Relaxed structures: ScAu3

Films of ScAu3 with (100) faces were cut to different thicknesses. Each has the bulk's composition, and bare surfaces. The in-plane lattice was held at the bulk's, and all atoms relaxed.

ScAu3 (Pmmn), relaxed in PBEsol (Quantum ESPRESSO):
{"group": "Pmmn", "origin": 2, "cell": {"a": 4.809, "b": 5.804, "c": 4.982}, "sites": [["Au", "2b", 0.25, 0.75, 0.1577], ["Au", "4e", 0.25, 0.502, 0.6619], ["Sc", "2a", 0.25, 0.25, 0.155]]}

ScAu3 (Pmmn), relaxed in WC (SIESTA):
{"group": "Pmmn", "origin": 2, "cell": {"a": 4.817, "b": 5.861, "c": 5.003}, "sites": [["Au", "2b", 0.25, 0.75, 0.1597], ["Au", "4e", 0.25, 0.5011, 0.6641], ["Sc", "2a", 0.25, 0.25, 0.1556]]}

The (100) surface of ScAu3 (Pmmn), 4.8 Å film, relaxed in r2SCAN (VASP):
8
Lattice="5.9046 0 0 0 5.0162 0 0 0 15.4067" pbc="T T F"
Au 1.49 3.762 6.181
Au 4.415 3.762 6.181
Au 0 1.254 6.503
Sc 2.952 1.254 6.927
Sc 0 3.762 8.48
Au 2.952 3.762 8.904
Au 1.462 1.254 9.226
Au 4.442 1.254 9.226

The (100) surface of ScAu3 (Pmmn), 4.8 Å film, relaxed in PBEsol (Quantum ESPRESSO):
8
Lattice="5.8045 0 0 0 4.9816 0 0 0 15.4067" pbc="T T F"
Au 1.453 3.736 6.204
Au 4.352 3.736 6.204
Au 0 1.245 6.558
Sc 2.902 1.245 6.906
Sc 0 3.736 8.5
Au 2.902 3.736 8.848
Au 1.449 1.246 9.203
Au 4.355 1.246 9.203

The (100) surface of ScAu3 (Pmmn), 4.8 Å film, relaxed in WC (SIESTA):
8
Lattice="5.8632 0 0 0 5.0014 0 0 0 15.4067" pbc="T T F"
Au 1.473 3.751 6.216
Au 4.39 3.751 6.216
Au 0 1.25 6.57
Sc 2.932 1.25 6.91
Sc 0 3.751 8.497
Au 2.932 3.751 8.837
Au 1.459 1.25 9.19
Au 4.404 1.25 9.19

The (100) surface of ScAu3 (Pmmn), 7.2 Å film, relaxed in r2SCAN (VASP):
12
Lattice="5.9046 0 0 0 5.0162 0 0 0 17.8134" pbc="T T F"
Au 0 0.784 6.445
Au 1.452 3.337 6.43
Au 4.453 3.337 6.43
Sc 2.952 0.808 6.638
Au 1.463 1.667 8.907
Au 4.442 1.667 8.907
Sc 0 4.216 8.907
Au 2.952 4.191 8.907
Sc 2.952 0.808 11.175
Au 0 0.784 11.369
Au 1.452 3.337 11.384
Au 4.453 3.337 11.384

The (100) surface of ScAu3 (Pmmn), 7.2 Å film, relaxed in PBEsol (Quantum ESPRESSO):
12
Lattice="5.8045 0 0 0 4.9816 0 0 0 17.8134" pbc="T T F"
Au 0 0.784 6.488
Au 1.425 3.314 6.479
Au 4.379 3.314 6.479
Sc 2.902 0.8 6.634
Au 1.445 1.653 8.907
Au 4.359 1.653 8.907
Sc 0 4.182 8.907
Au 2.902 4.166 8.907
Sc 2.902 0.8 11.18
Au 0 0.784 11.325
Au 1.425 3.314 11.334
Au 4.379 3.314 11.334

The (100) surface of ScAu3 (Pmmn), 7.2 Å film, relaxed in WC (SIESTA):
12
Lattice="5.8632 0 0 0 5.0014 0 0 0 17.8134" pbc="T T F"
Au 0 0.788 6.481
Au 1.452 3.328 6.47
Au 4.411 3.328 6.47
Sc 2.932 0.802 6.648
Au 1.454 1.66 8.907
Au 4.409 1.66 8.907
Sc 0 4.202 8.907
Au 2.932 4.173 8.907
Sc 2.932 0.802 11.165
Au 0 0.788 11.333
Au 1.452 3.328 11.344
Au 4.411 3.328 11.344

The (100) surface of ScAu3 (Pmmn), 9.6 Å film, relaxed in r2SCAN (VASP):
16
Lattice="5.9046 0 0 0 5.0162 0 0 0 20.2201" pbc="T T F"
Au 0 0.846 6.443
Au 1.45 3.381 6.404
Au 4.455 3.381 6.404
Sc 2.952 0.844 6.593
Sc 0 4.235 8.846
Au 1.487 1.696 8.924
Au 4.418 1.696 8.924
Au 2.952 4.247 8.909
Au 0 0.769 11.311
Au 1.466 3.32 11.297
Au 4.439 3.32 11.297
Sc 2.952 0.781 11.374
Sc 0 4.172 13.627
Au 1.503 1.635 13.816
Au 4.402 1.635 13.816
Au 2.952 4.17 13.777

The (100) surface of ScAu3 (Pmmn), 9.6 Å film, relaxed in PBEsol (Quantum ESPRESSO):
16
Lattice="5.8045 0 0 0 4.9816 0 0 0 20.2201" pbc="T T F"
Au 0 0.844 6.495
Au 1.422 3.358 6.471
Au 4.383 3.358 6.471
Sc 2.902 0.841 6.598
Au 1.461 1.684 8.935
Au 4.343 1.684 8.935
Sc 0 4.209 8.876
Au 2.902 4.213 8.907
Au 0 0.769 11.313
Sc 2.902 0.772 11.344
Au 1.441 3.298 11.286
Au 4.363 3.298 11.286
Sc 0 4.141 13.622
Au 1.481 1.624 13.749
Au 4.324 1.624 13.749
Au 2.902 4.137 13.725

The (100) surface of ScAu3 (Pmmn), 9.6 Å film, relaxed in WC (SIESTA):
16
Lattice="5.8632 0 0 0 5.0014 0 0 0 20.2201" pbc="T T F"
Au 0 0.843 6.497
Au 1.45 3.368 6.469
Au 4.413 3.368 6.469
Sc 2.932 0.838 6.612
Au 1.472 1.682 8.931
Au 4.391 1.682 8.931
Sc 0 4.22 8.865
Au 2.932 4.217 8.913
Au 0 0.784 11.307
Au 1.46 3.32 11.29
Au 4.403 3.32 11.29
Sc 2.932 0.781 11.355
Sc 0 4.164 13.608
Au 2.932 4.158 13.723
Au 1.481 1.634 13.751
Au 4.382 1.634 13.751
